Relaxed point defects in YZn3P3 (P63/mmc)

Each is one defect in a periodic cell, named by the atoms that it adds and removes. Nearby atoms may have rearranged, and its site needn't be the most stable one. Unless it was free, the lattice is the bulk crystal's, which may come from another functional.

One P vacancy (P41Y14Zn42, charge -1), relaxed in r2SCAN:
97
Lattice="7.943 6.8789 0 9.9288 -3.4394 0 3.9715 0 -19.7971" pbc="T T T"
Y 13.904 -3.426 -19.79
Y 7.938 -0.005 -19.781
Y 11.927 -0.024 -19.779
Y 15.875 -0.017 -19.779
Y 9.925 3.433 -19.783
Y 13.905 3.424 -19.775
Y 17.884 3.438 -19.781
P 11.932 -2.294 -18.13
P 5.945 1.145 -18.139
P 9.928 1.141 -18.107
P 13.903 1.111 -18.104
P 17.878 1.146 -18.106
P 11.914 4.578 -18.109
P 15.896 4.577 -18.09
Zn 9.949 -1.17 -17.233
Zn 7.942 2.271 -17.238
Zn 11.936 2.284 -17.228
Zn 15.869 2.27 -17.232
Zn 19.851 2.306 -17.228
Zn 13.904 5.73 -17.237
Zn 13.901 -1.179 -17.053
Zn 5.446 1.469 -14.971
P 5.948 -0.954 -14.856
P 7.732 2.369 -14.852
Zn 12.449 -2.012 -14.816
P 10.114 -1.234 -14.848
Zn 13.855 0.552 -14.759
Zn 9.758 1.101 -14.849
Zn 17.929 1.28 -14.847
P 11.912 2.082 -14.845
P 15.752 2.161 -14.844
Zn 12.018 4.482 -14.849
Zn 15.892 4.561 -14.846
P 10.097 5.877 -14.844
Zn 13.886 -1.135 -12.649
Zn 9.944 -1.16 -12.462
Zn 5.957 -1.118 -12.474
Zn 7.931 2.273 -12.466
Zn 11.927 2.302 -12.463
Zn 15.882 2.289 -12.459
Zn 9.919 5.752 -12.461
P 11.929 -2.276 -11.562
P 9.925 1.145 -11.588
P 13.897 1.143 -11.574
P 5.929 1.173 -11.588
P 7.948 4.591 -11.592
P 11.918 4.594 -11.587
P 15.881 4.592 -11.609
Y 3.974 0.025 -9.911
Y 7.923 0.002 -9.924
Y 11.926 -0.009 -9.911
Y 15.864 0.003 -9.92
Y 9.925 3.442 -9.916
Y 13.904 3.441 -9.916
Y 17.868 3.448 -9.914
P 5.953 -1.149 -8.228
P 9.914 -1.141 -8.222
P 13.896 -1.145 -8.211
P 7.939 2.293 -8.231
P 11.907 2.298 -8.228
P 15.883 2.294 -8.22
P 9.924 5.733 -8.223
Zn 5.955 1.147 -7.35
Zn 9.922 1.153 -7.352
Zn 7.938 4.587 -7.352
Zn 11.911 4.589 -7.35
Zn 15.88 4.588 -7.351
Zn 11.906 -2.284 -7.349
Zn 13.898 1.156 -7.349
P 5.97 1.149 -4.951
P 13.913 1.149 -4.951
P 11.924 4.59 -4.953
Zn 9.934 5.731 -4.951
P 7.953 -2.29 -4.949
P 11.924 -2.287 -4.949
Zn 5.961 -1.153 -4.945
Zn 9.932 -1.148 -4.945
P 9.942 1.152 -4.95
Zn 3.979 2.287 -4.949
Zn 7.951 2.288 -4.948
Zn 11.924 2.288 -4.949
Zn 15.894 2.286 -4.946
P 7.956 4.589 -4.948
Zn 7.942 -2.294 -2.552
Zn 1.99 1.14 -2.547
Zn 5.963 1.143 -2.548
Zn 13.899 1.143 -2.548
Zn 9.931 1.156 -2.55
Zn 7.94 4.582 -2.55
Zn 11.915 4.583 -2.549
P 5.955 -1.153 -1.679
P 9.932 -1.149 -1.689
P 3.977 2.285 -1.676
P 7.942 2.286 -1.669
P 11.921 2.288 -1.676
P 15.886 2.287 -1.675
P 9.928 5.718 -1.673

One Y vacancy (P42Y13Zn42, charge -3), loosely relaxed in r2SCAN:
97
Lattice="7.943 6.8789 0 9.9288 -3.4394 0 3.9715 0 -19.7971" pbc="T T T"
Y 11.942 -0.061 -19.793
Y 7.877 0.005 -19.789
Y 9.962 3.493 -19.793
P 11.876 -2.277 -18.088
P 13.907 1.138 -18.121
P 5.988 1.163 -18.078
P 9.933 1.15 -18.122
P 17.876 1.152 -18.119
P 11.906 4.553 -18.094
P 15.879 4.588 -18.118
Zn 13.895 -1.212 -17.324
Zn 11.911 2.312 -17.252
Zn 15.883 2.288 -17.275
Zn 19.9 2.321 -17.319
Zn 13.844 5.752 -17.324
Zn 9.941 -1.156 -17.248
Zn 7.938 2.273 -17.25
Zn 11.882 -2.283 -15.184
Zn 5.945 1.15 -15.201
Zn 11.892 4.575 -15.18
Zn 9.906 1.147 -15.058
Zn 13.877 1.131 -15.079
Zn 17.866 1.152 -15.094
Zn 15.852 4.591 -15.082
P 13.875 -1.168 -14.864
P 15.86 2.281 -14.858
P 9.91 5.732 -14.862
P 13.864 5.726 -14.865
P 9.892 -1.156 -14.821
P 7.915 2.29 -14.821
P 11.891 2.28 -14.823
Zn 13.908 -1.158 -12.495
Zn 5.949 -1.144 -12.496
Zn 9.93 -1.145 -12.457
Zn 7.943 2.294 -12.459
Zn 11.925 2.292 -12.458
Zn 15.89 2.289 -12.468
Zn 9.937 5.734 -12.494
P 11.918 -2.291 -11.584
P 5.961 1.146 -11.577
P 9.931 1.149 -11.565
P 13.904 1.141 -11.576
P 7.946 4.594 -11.579
P 11.917 4.589 -11.578
P 15.88 4.587 -11.579
Y 3.971 -0.004 -9.902
Y 7.942 -0.005 -9.9
Y 11.913 -0.008 -9.899
Y 5.956 3.438 -9.9
Y 9.931 3.445 -9.9
Y 13.9 3.442 -9.9
Y 17.872 3.441 -9.897
P 9.926 -1.15 -8.222
P 13.895 -1.157 -8.221
P 5.964 -1.149 -8.22
P 7.939 2.295 -8.225
P 11.911 2.289 -8.234
P 15.881 2.291 -8.222
P 9.925 5.727 -8.217
Zn 11.906 -2.298 -7.307
Zn 5.953 1.148 -7.332
Zn 9.919 1.147 -7.34
Zn 13.899 1.143 -7.339
Zn 7.935 4.594 -7.306
Zn 11.913 4.582 -7.34
Zn 15.894 4.581 -7.305
P 9.948 1.161 -4.976
P 13.922 1.152 -4.978
P 11.946 4.599 -4.977
P 7.976 -2.286 -4.935
P 11.928 -2.29 -4.937
P 5.979 1.161 -4.944
P 7.964 4.61 -4.937
Zn 5.988 -1.15 -4.715
Zn 3.973 2.29 -4.705
Zn 7.963 2.311 -4.721
Zn 11.932 2.296 -4.737
Zn 9.947 -1.135 -4.616
Zn 15.894 2.291 -4.6
Zn 9.957 5.726 -4.613
Zn 8 -2.317 -2.476
Zn 1.944 1.118 -2.48
Zn 5.961 1.147 -2.527
Zn 9.933 1.125 -2.547
Zn 13.904 1.165 -2.549
Zn 7.947 4.648 -2.476
Zn 11.901 4.595 -2.549
P 5.966 -1.152 -1.683
P 9.934 -1.116 -1.705
P 3.97 2.286 -1.681
P 7.935 2.298 -1.679
P 11.909 2.289 -1.676
P 15.855 2.272 -1.721
P 9.965 5.714 -1.712
Y 11.883 -0.057 -0.007
Y 13.968 3.434 -0.011
Y 9.898 3.498 -0.007

One Zn vacancy (P42Y14Zn41, charge -2), relaxed in r2SCAN:
97
Lattice="7.943 6.8789 0 9.9288 -3.4394 0 3.9715 0 -19.7971" pbc="T T T"
Y 7.945 0.002 -19.764
Y 9.929 3.443 -19.778
Y 13.905 3.447 -19.764
Y 17.87 3.44 -19.769
Y 13.906 -3.385 -19.681
Y 11.957 -0.026 -19.684
Y 15.85 -0.022 -19.681
P 11.861 -2.321 -18.112
P 6.011 1.118 -18.107
P 17.872 1.133 -18.1
P 9.949 1.159 -18.101
P 13.907 1.213 -18.11
P 11.903 4.605 -18.104
P 15.891 4.589 -18.108
Zn 9.933 -1.156 -17.244
Zn 7.952 2.267 -17.238
Zn 11.941 2.313 -17.238
Zn 15.881 2.299 -17.24
Zn 19.84 2.31 -17.236
Zn 13.914 5.738 -17.242
Zn 13.872 1.057 -15.265
Zn 5.869 1.17 -15.272
Zn 11.948 -2.274 -15.246
Zn 9.906 1.13 -14.972
Zn 17.842 1.119 -14.98
Zn 11.882 4.575 -14.968
Zn 15.855 4.564 -14.966
P 9.912 -1.191 -14.845
P 13.872 -1.172 -14.83
P 7.892 2.244 -14.839
P 11.904 2.26 -14.839
P 15.829 2.251 -14.842
P 9.884 5.73 -14.837
P 13.868 5.733 -14.845
Zn 9.952 -1.163 -12.471
Zn 13.907 -1.15 -12.537
Zn 5.964 -1.113 -12.473
Zn 7.935 2.274 -12.468
Zn 11.94 2.287 -12.469
Zn 15.869 2.277 -12.469
Zn 9.923 5.758 -12.468
P 9.936 1.139 -11.572
P 7.941 4.585 -11.575
P 11.917 4.595 -11.576
P 15.885 4.585 -11.574
P 11.915 -2.29 -11.547
P 13.899 1.15 -11.546
P 5.966 1.153 -11.547
Y 3.975 0.01 -9.914
Y 7.942 -0.002 -9.908
Y 11.922 -0.007 -9.915
Y 15.878 -0.004 -9.914
Y 9.931 3.439 -9.92
Y 13.898 3.442 -9.909
Y 17.871 3.44 -9.907
P 5.956 -1.149 -8.207
P 9.926 -1.148 -8.211
P 13.898 -1.149 -8.205
P 7.945 2.294 -8.212
P 11.907 2.291 -8.214
P 15.882 2.291 -8.206
P 9.929 5.725 -8.21
Zn 11.912 -2.293 -7.34
Zn 5.956 1.149 -7.341
Zn 9.921 1.149 -7.34
Zn 13.897 1.15 -7.341
Zn 7.943 4.589 -7.338
Zn 11.911 4.58 -7.337
Zn 15.887 4.589 -7.34
P 7.974 -2.277 -4.933
P 11.943 -2.285 -4.935
Zn 5.982 -1.14 -4.864
Zn 9.954 -1.14 -4.883
P 5.986 1.162 -4.937
P 9.957 1.161 -4.932
P 13.933 1.161 -4.937
Zn 3.992 2.298 -4.862
Zn 7.967 2.3 -4.865
Zn 11.94 2.295 -4.853
Zn 15.912 2.301 -4.871
P 7.972 4.6 -4.933
P 11.948 4.597 -4.93
Zn 9.954 5.731 -4.85
Zn 7.946 -2.287 -2.517
Zn 9.923 1.145 -2.513
Zn 1.978 1.152 -2.515
Zn 5.956 1.153 -2.519
Zn 13.897 1.156 -2.52
Zn 7.945 4.589 -2.515
Zn 11.914 4.589 -2.51
P 5.968 -1.145 -1.662
P 9.929 -1.148 -1.65
P 3.963 2.3 -1.658
P 7.938 2.284 -1.653
P 11.904 2.277 -1.661
P 15.896 2.297 -1.654
P 9.92 5.747 -1.657

One Zn vacancy (P42Y14Zn41, charge -1, atomic moments summing to 0.6 μB), loosely relaxed in r2SCAN:
97
Lattice="7.943 6.8789 0 9.9288 -3.4394 0 3.9715 0 -19.7971" pbc="T T T"
Y 7.94 0.003 -19.766
Y 9.926 3.441 -19.788
Y 13.898 3.441 -19.764
Y 17.873 3.44 -19.768
Y 13.899 -3.386 -19.693
Y 11.955 -0.028 -19.693
Y 15.841 -0.027 -19.689
P 11.864 -2.317 -18.076
P 6.001 1.116 -18.071
P 17.863 1.13 -18.085
P 9.945 1.16 -18.085
P 13.898 1.207 -18.073
P 11.895 4.61 -18.089
P 15.891 4.59 -18.09
Zn 9.918 -1.151 -17.248
Zn 7.954 2.267 -17.245
Zn 11.917 2.322 -17.244
Zn 15.882 2.304 -17.245
Zn 19.825 2.291 -17.246
Zn 13.908 5.716 -17.244
Zn 11.971 -2.293 -15.389
Zn 13.849 1.031 -15.393
Zn 5.84 1.135 -15.403
Zn 9.882 1.103 -14.999
Zn 17.834 1.109 -15.016
Zn 11.877 4.543 -15.002
Zn 15.855 4.55 -15.001
P 9.949 -1.201 -14.836
P 13.887 -1.16 -14.804
P 7.872 2.246 -14.832
P 11.902 2.247 -14.831
P 15.821 2.248 -14.834
P 9.899 5.739 -14.831
P 13.875 5.733 -14.834
Zn 9.945 -1.167 -12.454
Zn 5.955 -1.111 -12.454
Zn 13.902 -1.147 -12.504
Zn 7.928 2.278 -12.453
Zn 11.934 2.286 -12.453
Zn 15.859 2.279 -12.452
Zn 9.92 5.762 -12.452
P 9.931 1.142 -11.578
P 7.937 4.591 -11.58
P 11.914 4.597 -11.578
P 15.88 4.589 -11.577
P 11.913 -2.285 -11.549
P 5.964 1.159 -11.547
P 13.893 1.154 -11.546
Y 3.972 0.01 -9.9
Y 7.939 0 -9.896
Y 11.918 -0.002 -9.9
Y 15.875 0.003 -9.9
Y 9.927 3.44 -9.91
Y 13.894 3.442 -9.896
Y 17.866 3.441 -9.897
P 5.953 -1.147 -8.199
P 9.923 -1.147 -8.205
P 13.897 -1.146 -8.197
P 7.942 2.298 -8.207
P 11.903 2.295 -8.205
P 15.879 2.296 -8.198
P 9.925 5.728 -8.206
Zn 11.909 -2.292 -7.335
Zn 9.916 1.148 -7.335
Zn 5.954 1.151 -7.335
Zn 13.895 1.153 -7.334
Zn 7.939 4.591 -7.333
Zn 11.905 4.583 -7.331
Zn 15.882 4.592 -7.333
P 7.997 -2.271 -4.923
P 11.968 -2.274 -4.927
Zn 6.007 -1.133 -4.876
Zn 9.976 -1.135 -4.892
P 6.01 1.169 -4.926
P 9.981 1.167 -4.923
P 13.954 1.171 -4.925
Zn 4.017 2.308 -4.878
Zn 7.989 2.306 -4.88
Zn 11.959 2.307 -4.876
Zn 15.934 2.306 -4.879
P 7.997 4.608 -4.923
P 11.971 4.608 -4.918
Zn 9.978 5.743 -4.875
Zn 7.944 -2.289 -2.52
Zn 5.953 1.15 -2.52
Zn 9.922 1.145 -2.516
Zn 1.974 1.151 -2.52
Zn 13.893 1.155 -2.52
Zn 7.942 4.589 -2.518
Zn 11.911 4.589 -2.51
P 5.968 -1.146 -1.643
P 9.927 -1.146 -1.638
P 3.958 2.299 -1.642
P 7.937 2.283 -1.638
P 11.904 2.277 -1.64
P 15.895 2.298 -1.639
P 9.918 5.748 -1.639

One interstitial P atom (P43Y14Zn42, charge +1), loosely relaxed in r2SCAN:
99
Lattice="7.943 6.8789 0 9.9288 -3.4394 0 3.9715 0 -19.7971" pbc="T T T"
P 5.869 1.24 -18.27
P 11.779 4.605 -18.269
P 9.846 1.193 -18.154
P 13.811 1.179 -18.154
P 17.785 1.168 -18.157
P 11.848 -2.27 -18.143
P 15.791 4.627 -18.036
Zn 13.755 5.801 -17.566
Zn 9.92 -1.061 -17.261
Zn 13.843 -1.112 -17.306
Zn 15.79 2.227 -17.265
Zn 7.828 2.304 -17.288
Zn 19.77 2.294 -17.311
Zn 11.833 2.374 -17.289
P 4.986 -0.556 -15.497
Zn 16.174 4.371 -15.369
P 13.911 -1.071 -14.892
P 7.985 2.061 -14.902
P 11.948 2.293 -14.888
P 9.914 5.619 -14.896
Zn 12.028 -2.384 -14.833
P 10.062 -1.242 -14.844
Zn 10.025 1.051 -14.836
Zn 13.939 1.208 -14.823
P 16.029 2.144 -14.846
Zn 8.007 4.348 -14.813
P 14.323 5.292 -14.387
Zn 11.827 4.5 -14.295
Zn 5.929 1.302 -14.241
Zn 9.849 -1.165 -12.46
Zn 13.773 -1.102 -12.47
Zn 8.001 2.33 -12.465
Zn 15.851 2.336 -12.467
Zn 9.813 5.791 -12.468
Zn 11.87 2.215 -12.45
Zn 5.99 -1.192 -12.172
P 11.867 -2.281 -11.58
P 9.895 1.136 -11.575
P 5.923 1.16 -11.649
P 13.872 1.158 -11.585
P 7.903 4.592 -11.587
P 11.854 4.577 -11.617
P 15.909 4.551 -11.457
Y 3.914 0.004 -9.895
Y 7.935 -0.011 -9.861
Y 11.878 -0.005 -9.879
Y 15.847 0.01 -9.897
Y 9.882 3.437 -9.882
Y 13.874 3.421 -9.863
Y 17.857 3.428 -9.829
P 13.859 -1.155 -8.24
P 5.902 -1.145 -8.242
P 9.888 -1.147 -8.202
P 7.888 2.29 -8.235
P 11.862 2.292 -8.235
P 15.833 2.273 -8.212
P 9.896 5.721 -8.212
Zn 11.866 -2.29 -7.335
Zn 5.889 1.148 -7.339
Zn 13.821 1.133 -7.34
Zn 9.862 1.158 -7.34
Zn 7.878 4.573 -7.335
Zn 11.858 4.583 -7.337
Zn 15.807 4.587 -7.346
P 8.142 -2.224 -4.987
P 12.117 -2.232 -4.975
P 6.156 1.214 -4.979
P 10.122 1.214 -4.98
P 14.094 1.21 -4.985
P 12.115 4.648 -4.974
P 8.138 4.659 -4.97
Zn 6.141 -1.087 -4.949
Zn 10.118 -1.09 -4.943
Zn 4.155 2.351 -4.878
Zn 8.124 2.358 -4.936
Zn 12.09 2.351 -4.944
Zn 16.062 2.356 -4.944
Zn 10.113 5.784 -4.938
Zn 7.822 -2.259 -2.613
Zn 1.868 1.163 -2.607
Zn 5.862 1.163 -2.603
Zn 9.82 1.175 -2.613
Zn 13.786 1.187 -2.612
Zn 7.843 4.604 -2.598
Zn 11.813 4.619 -2.602
P 9.822 -1.112 -1.751
P 3.874 2.313 -1.755
P 5.858 -1.126 -1.705
P 7.852 2.306 -1.733
P 11.822 2.337 -1.725
P 15.774 2.325 -1.739
P 9.843 5.751 -1.723
Y 9.83 -3.398 -0.102
Y 11.827 0.052 -0.098
Y 5.856 3.456 -0.092
Y 9.826 3.454 -0.052
Y 7.86 0.025 -0.036
Y 3.892 0.053 -0.049
Y 13.818 3.468 -0.019

One interstitial P atom (P43Y14Zn42, charge +3), relaxed in r2SCAN:
99
Lattice="7.943 6.8789 0 9.9288 -3.4394 0 3.9715 0 -19.7971" pbc="T T T"
P 11.874 -2.325 -18.132
P 5.922 1.114 -18.126
P 9.887 1.117 -18.135
P 13.839 1.119 -18.093
P 17.844 1.099 -18.083
P 11.876 4.551 -18.13
P 15.858 4.567 -18.086
Zn 15.838 2.253 -17.362
Zn 13.859 -1.197 -17.346
Zn 19.833 2.266 -17.338
Zn 13.85 5.7 -17.347
Zn 9.987 -1.142 -17.241
Zn 7.891 2.151 -17.244
Zn 11.8 2.322 -17.244
P 3.94 -0.047 -15.592
Zn 13.968 1.105 -15.455
Zn 17.823 1.205 -15.488
Zn 15.78 4.505 -15.491
P 9.688 -1.15 -14.852
Zn 9.891 1.136 -14.926
P 11.964 2.095 -14.852
P 15.866 2.273 -14.853
P 7.984 2.411 -14.854
P 13.793 -1.318 -14.826
P 10.079 5.756 -14.799
P 13.733 5.809 -14.801
Zn 11.63 -2.21 -14.221
Zn 6.076 1.304 -14.178
Zn 11.952 4.3 -14.18
Zn 15.843 2.261 -12.48
Zn 5.954 -1.195 -12.359
Zn 9.731 -1.126 -12.437
Zn 13.854 -1.133 -12.377
Zn 11.902 2.104 -12.428
Zn 8.042 2.365 -12.441
Zn 9.857 5.683 -12.365
P 11.836 -2.298 -11.635
P 5.954 1.143 -11.629
P 9.894 1.113 -11.553
P 13.886 1.11 -11.567
P 11.878 4.521 -11.618
P 15.821 4.538 -11.565
P 7.9 4.592 -11.574
Y 3.93 -0.026 -9.87
Y 15.861 -0.004 -9.852
Y 17.801 3.417 -9.851
Y 7.922 -0.039 -9.846
Y 11.87 -0.011 -9.846
Y 9.875 3.401 -9.846
Y 13.872 3.392 -9.848
P 5.901 -1.173 -8.226
P 9.888 -1.18 -8.198
P 13.858 -1.19 -8.222
P 7.894 2.257 -8.201
P 11.865 2.27 -8.2
P 15.836 2.262 -8.188
P 9.887 5.706 -8.223
Zn 11.861 -2.333 -7.309
Zn 5.893 1.106 -7.309
Zn 9.868 1.108 -7.305
Zn 13.838 1.104 -7.309
Zn 7.886 4.547 -7.313
Zn 11.853 4.557 -7.311
Zn 15.826 4.559 -7.314
P 8.215 -2.102 -4.958
P 12.185 -2.11 -4.955
Zn 6.218 -0.973 -4.969
Zn 10.191 -0.971 -4.982
P 6.229 1.334 -4.955
P 10.199 1.335 -4.951
P 14.171 1.33 -4.957
Zn 4.23 2.462 -4.965
Zn 8.204 2.47 -4.988
Zn 12.175 2.465 -4.998
Zn 16.143 2.47 -4.997
P 8.21 4.777 -4.96
P 12.187 4.773 -4.954
Zn 10.188 5.901 -4.978
Zn 7.888 -2.332 -2.612
Zn 1.929 1.109 -2.608
Zn 5.893 1.108 -2.611
Zn 9.88 1.112 -2.607
Zn 13.849 1.112 -2.608
Zn 7.888 4.541 -2.613
Zn 11.855 4.536 -2.609
P 5.903 -1.184 -1.71
P 9.888 -1.173 -1.699
P 3.926 2.267 -1.698
P 7.902 2.25 -1.706
P 11.878 2.251 -1.679
P 15.848 2.259 -1.7
P 9.889 5.697 -1.706
Y 11.88 -0.054 -0.06
Y 3.935 -0.013 -0.062
Y 7.88 -0.036 -0.063
Y 5.934 3.39 -0.061
Y 9.878 3.418 -0.071
Y 13.875 3.422 -0.065
Y 17.842 3.41 -0.087

One interstitial P atom (P43Y14Zn42, charge -1), loosely relaxed in r2SCAN:
99
Lattice="7.943 6.8789 0 9.9288 -3.4394 0 3.9715 0 -19.7971" pbc="T T T"
Y 12.005 6.754 -19.706
P 12 4.065 -18.581
P 11.905 -2.162 -18.159
P 9.946 1.135 -18.174
P 14.018 1.073 -18.172
P 6.145 1.242 -18.128
P 17.983 1.221 -18.136
P 15.9 4.583 -18.135
Zn 14.014 -1.192 -17.281
Zn 9.917 -1.101 -17.289
Zn 12.01 2.05 -17.291
Zn 15.947 2.288 -17.263
Zn 8.104 2.418 -17.256
P 11.985 5.652 -17.252
Zn 6.382 -0.885 -16.988
Zn 19.584 2.622 -17.026
Zn 11.711 4.709 -14.996
P 9.739 -1.092 -14.866
P 13.71 -1.118 -14.873
Zn 13.691 1.189 -14.852
P 7.757 2.333 -14.855
P 15.666 2.332 -14.864
P 11.717 2.393 -14.929
Zn 5.79 1.186 -14.775
Zn 9.767 1.209 -14.837
Zn 11.728 -2.247 -14.729
Zn 17.642 1.18 -14.693
Zn 15.725 4.623 -14.698
P 9.665 5.77 -14.643
P 13.738 5.771 -14.623
Zn 9.994 -1.096 -12.463
Zn 13.992 -1.115 -12.471
Zn 8.045 2.344 -12.461
Zn 15.944 2.312 -12.457
Zn 11.997 2.355 -12.524
Zn 6.09 -1.084 -12.329
Zn 9.991 5.797 -12.336
P 11.983 -2.22 -11.553
P 10.016 1.193 -11.588
P 13.953 1.186 -11.591
P 11.993 4.625 -11.55
P 6.05 1.222 -11.541
P 7.99 4.628 -11.531
P 15.984 4.605 -11.536
Y 4.044 0.047 -9.898
Y 8.021 0.042 -9.894
Y 11.981 0.039 -9.892
Y 6.018 3.482 -9.867
Y 9.997 3.481 -9.894
Y 13.967 3.478 -9.896
Y 17.943 3.48 -9.869
P 6.036 -1.109 -8.233
P 9.998 -1.106 -8.221
P 13.966 -1.117 -8.217
P 8.024 2.328 -8.215
P 11.988 2.332 -8.228
P 15.951 2.33 -8.207
P 10.008 5.759 -8.223
Zn 11.994 -2.257 -7.353
Zn 6.044 1.185 -7.352
Zn 12.009 4.63 -7.352
Zn 8.022 -2.247 -7.34
Zn 10.019 1.183 -7.345
Zn 13.982 1.179 -7.349
Zn 8.029 4.624 -7.338
P 7.73 -2.322 -4.975
P 11.692 -2.337 -5.005
P 5.739 1.115 -5
P 9.718 1.115 -4.986
P 13.693 1.108 -4.995
P 7.73 4.549 -4.973
P 11.702 4.551 -4.995
Zn 5.751 -1.183 -4.87
Zn 9.724 -1.183 -4.909
Zn 3.753 2.246 -4.854
Zn 11.716 2.254 -4.883
Zn 15.686 2.259 -4.892
Zn 9.721 5.688 -4.855
Zn 7.738 2.253 -4.826
Zn 8.038 -2.292 -2.586
Zn 2.034 1.12 -2.617
Zn 6.034 1.101 -2.62
Zn 10.037 1.076 -2.611
Zn 14.028 1.135 -2.62
Zn 8.038 4.59 -2.576
Zn 12.014 4.582 -2.62
P 4.002 2.246 -1.798
P 8.019 2.244 -1.8
P 12.063 2.244 -1.787
P 10.016 5.723 -1.753
P 6.021 -1.166 -1.747
P 10.016 -1.196 -1.694
P 15.98 2.301 -1.72
Y 5.935 3.37 -0.196
Y 10.111 3.365 -0.2
Y 8.011 -0.012 -0.052
Y 4.022 -0.009 -0.02
Y 11.998 -0.014 -0.008
Y 13.998 3.462 -0.016

One interstitial P atom (P43Y14Zn42, charge +2, atomic moments summing to 0.6 μB), loosely relaxed in r2SCAN:
99
Lattice="7.943 6.8789 0 9.9288 -3.4394 0 3.9715 0 -19.7971" pbc="T T T"
P 5.854 1.219 -18.233
P 9.834 1.19 -18.153
P 13.802 1.171 -18.16
P 17.771 1.16 -18.156
P 11.77 4.583 -18.239
P 11.834 -2.286 -18.143
P 15.761 4.628 -18.034
Zn 13.703 5.805 -17.547
Zn 9.921 -1.059 -17.276
Zn 13.813 -1.108 -17.318
Zn 15.778 2.217 -17.284
Zn 7.823 2.301 -17.288
Zn 11.824 2.343 -17.285
Zn 19.744 2.286 -17.32
P 4.561 -0.406 -15.535
Zn 15.984 4.479 -15.5
P 9.942 -1.25 -14.851
P 13.973 -1.262 -14.904
P 8.039 2.149 -14.9
P 12.041 2.143 -14.903
P 16.053 2.231 -14.853
P 10.088 5.636 -14.905
Zn 10.039 1.039 -14.771
Zn 14.073 1.089 -14.789
Zn 17.983 1.001 -14.732
Zn 11.917 -2.346 -14.631
P 14.086 5.505 -14.534
Zn 6.091 1.181 -14.162
Zn 11.947 4.32 -14.153
Zn 9.798 -1.159 -12.468
Zn 13.787 -1.126 -12.45
Zn 7.992 2.344 -12.452
Zn 15.823 2.347 -12.477
Zn 11.858 2.158 -12.447
Zn 9.836 5.772 -12.447
Zn 5.953 -1.183 -12.215
P 11.841 -2.28 -11.606
P 9.875 1.127 -11.578
P 13.859 1.142 -11.604
P 5.912 1.171 -11.631
P 7.892 4.607 -11.614
P 11.841 4.554 -11.617
P 15.852 4.567 -11.507
Y 3.902 0.005 -9.876
Y 7.917 -0.014 -9.851
Y 11.852 0.002 -9.873
Y 15.839 0.021 -9.883
Y 9.861 3.423 -9.868
Y 13.864 3.417 -9.853
Y 17.808 3.436 -9.85
P 9.872 -1.151 -8.211
P 13.844 -1.151 -8.246
P 5.889 -1.139 -8.247
P 7.877 2.291 -8.232
P 11.846 2.297 -8.235
P 15.821 2.277 -8.212
P 9.879 5.722 -8.232
Zn 11.849 -2.293 -7.333
Zn 9.85 1.148 -7.333
Zn 13.811 1.142 -7.334
Zn 5.872 1.151 -7.336
Zn 7.869 4.578 -7.329
Zn 11.846 4.59 -7.334
Zn 15.797 4.584 -7.336
P 8.22 -2.213 -4.985
P 12.194 -2.209 -4.985
P 6.236 1.227 -4.984
P 10.213 1.23 -4.984
P 14.18 1.228 -4.986
P 8.224 4.665 -4.98
P 12.193 4.673 -4.982
Zn 6.22 -1.07 -4.946
Zn 10.19 -1.069 -4.932
Zn 4.235 2.37 -4.901
Zn 8.208 2.364 -4.924
Zn 12.183 2.374 -4.937
Zn 16.151 2.366 -4.936
Zn 10.191 5.812 -4.933
Zn 7.82 -2.261 -2.621
Zn 1.87 1.161 -2.622
Zn 5.847 1.156 -2.621
Zn 9.82 1.172 -2.625
Zn 13.786 1.183 -2.621
Zn 7.832 4.602 -2.617
Zn 11.806 4.615 -2.619
P 3.871 2.314 -1.755
P 5.846 -1.132 -1.71
P 9.825 -1.116 -1.749
P 7.841 2.304 -1.744
P 11.818 2.33 -1.727
P 15.778 2.322 -1.742
P 9.835 5.751 -1.728
Y 11.825 0.038 -0.094
Y 3.88 0.056 -0.063
Y 5.848 3.45 -0.093
Y 9.806 3.447 -0.074
Y 17.761 3.472 -0.119
Y 7.845 0.023 -0.05
Y 13.814 3.455 -0.033
